Relaxed surfaces of GaAlAs2 (P-4m2)

Miller indices refer to the conventional cell with roughly a = 4.0 Å, c = 5.7 Å. A slab's termination, or an adsorbate's site, needn't be the most stable one. Unless it was free, the lattice is the bulk crystal's, which may come from another functional.

A (100) slab (4 Al, 8 As and 4 Ga atoms), relaxed in r2SCAN with the first 8 atoms held:
16
Lattice="4.0132 0 0 0 5.6679 0 0 0 27.9862" pbc="T T F"
Al 2.007 2.834 10.983
As 0 4.247 10.983
Ga 0 0 12.99
As 2.007 1.421 12.99
Al 2.007 2.834 14.996
As 0 4.247 14.996
Ga 0 0 17.003
As 2.007 1.421 17.003
As 0 4.409 6.756
Al 2.007 3.233 7.411
Ga 0 5.626 8.91
As 2.007 1.392 8.98
As 0 4.204 18.991
Al 2.007 2.787 19.078
Ga 0 0.387 20.544
As 2.007 1.559 21.219

A (112) slab (7 Al, 14 As and 7 Ga atoms), relaxed in r2SCAN:
28
Lattice="5.6755 0 0 0 8.021 0 0 0 25.9768" pbc="T T F"
As 4.161 2.006 6.749
As 4.178 6.004 6.763
Al 5.335 0 7.434
Ga 5.352 3.997 7.431
Ga 2.941 1.996 8.902
Al 2.937 6.01 8.887
As 1.516 4.004 9.006
As 1.513 8.013 8.982
As 4.322 1.995 10.972
Al 0.071 4.002 11.006
As 4.313 6.003 10.954
Ga 0.074 8.007 11
Al 2.918 1.992 12.988
As 1.503 3.998 12.988
Ga 2.927 6.002 12.988
As 1.503 8.006 12.989
As 4.322 1.988 15.005
Ga 0.074 3.997 14.977
As 4.313 6.001 15.023
Al 0.071 8.002 14.971
As 1.513 3.991 16.995
As 1.516 8 16.971
Ga 2.941 1.987 17.075
Al 2.937 5.994 17.09
Al 5.335 3.983 18.542
Ga 5.352 8.007 18.546
As 4.161 1.977 19.228
As 4.178 6 19.214

A (001) slab (6 Al, 12 As and 6 Ga atoms), relaxed in r2SCAN:
24
Lattice="5.6755 0 0 0 5.6755 0 0 0 30.9436" pbc="T T F"
Ga 0 0 8.164
As 1.609 1.609 8.283
As 4.067 4.067 8.283
Al 2.838 0 9.789
Al 0 2.838 9.789
As 4.257 1.419 11.221
As 1.419 4.257 11.221
Ga 0 0 12.639
Ga 2.838 2.838 12.64
As 1.418 1.418 14.06
As 4.257 4.257 14.06
Al 2.838 0 15.472
Al 0 2.838 15.472
As 4.256 1.42 16.883
As 1.42 4.256 16.883
Ga 0 0 18.303
Ga 2.838 2.838 18.305
As 1.419 1.419 19.723
As 4.257 4.257 19.723
Al 2.838 0 21.155
Al 0 2.838 21.155
As 4.447 1.229 22.66
As 1.229 4.447 22.66
Ga 2.838 2.838 22.78

A (210) slab (14 Al, 28 As and 14 Ga atoms), relaxed in r2SCAN:
56
Lattice="8.9738 0 0 0 11.3357 0 0 0 26.5033" pbc="T T F"
As 5.084 1.98 7.021
As 6.736 3.792 7.602
As 7.047 9.841 7.661
Ga 0.273 10.718 7.724
Al 3.136 2.535 8.31
Al 1.951 8.976 8.346
As 0.788 6.915 8.519
Ga 5.595 0.167 8.688
As 0.942 1.53 8.704
Ga 5.584 5.208 9.138
Al 8.072 8.479 9.48
Al 7.993 2.88 9.586
As 3.699 10.056 9.612
As 3.464 4.343 9.842
Ga 1.628 5.867 10.531
As 6.286 7.088 10.511
Ga 1.828 0.069 10.587
As 6.342 1.424 10.654
As 8.931 4.286 11.401
Al 4.466 8.527 11.383
As 0.008 9.907 11.395
Al 4.52 2.832 11.53
As 2.674 7.138 12.336
As 2.683 1.468 12.406
Ga 7.16 5.672 12.359
Ga 7.239 11.329 12.391
Al 0.866 2.914 13.246
As 5.39 9.925 13.193
As 5.378 4.257 13.31
Al 0.928 8.582 13.257
Ga 3.609 0.004 14.144
Ga 3.53 5.661 14.113
As 8.085 7.135 14.097
As 8.095 1.47 14.168
Al 6.249 8.5 14.973
Al 6.303 2.859 15.12
As 1.787 4.239 15.108
As 1.837 9.954 15.103
As 4.426 7.092 15.849
Ga 8.94 5.737 15.917
Ga 0.167 0.2 15.973
As 4.483 1.42 15.992
As 7.304 10.01 16.661
As 7.069 4.389 16.891
Al 2.776 8.548 16.917
Al 2.697 2.811 17.023
Ga 5.184 10.876 17.365
Ga 5.174 5.834 17.815
As 0.853 7.198 17.8
As 1.007 1.247 17.984
Al 8.818 3.308 18.157
Al 7.632 8.203 18.193
As 3.721 4.173 18.842
Ga 1.522 5.05 18.779
As 4.033 9.46 18.901
As 5.684 7.648 19.483
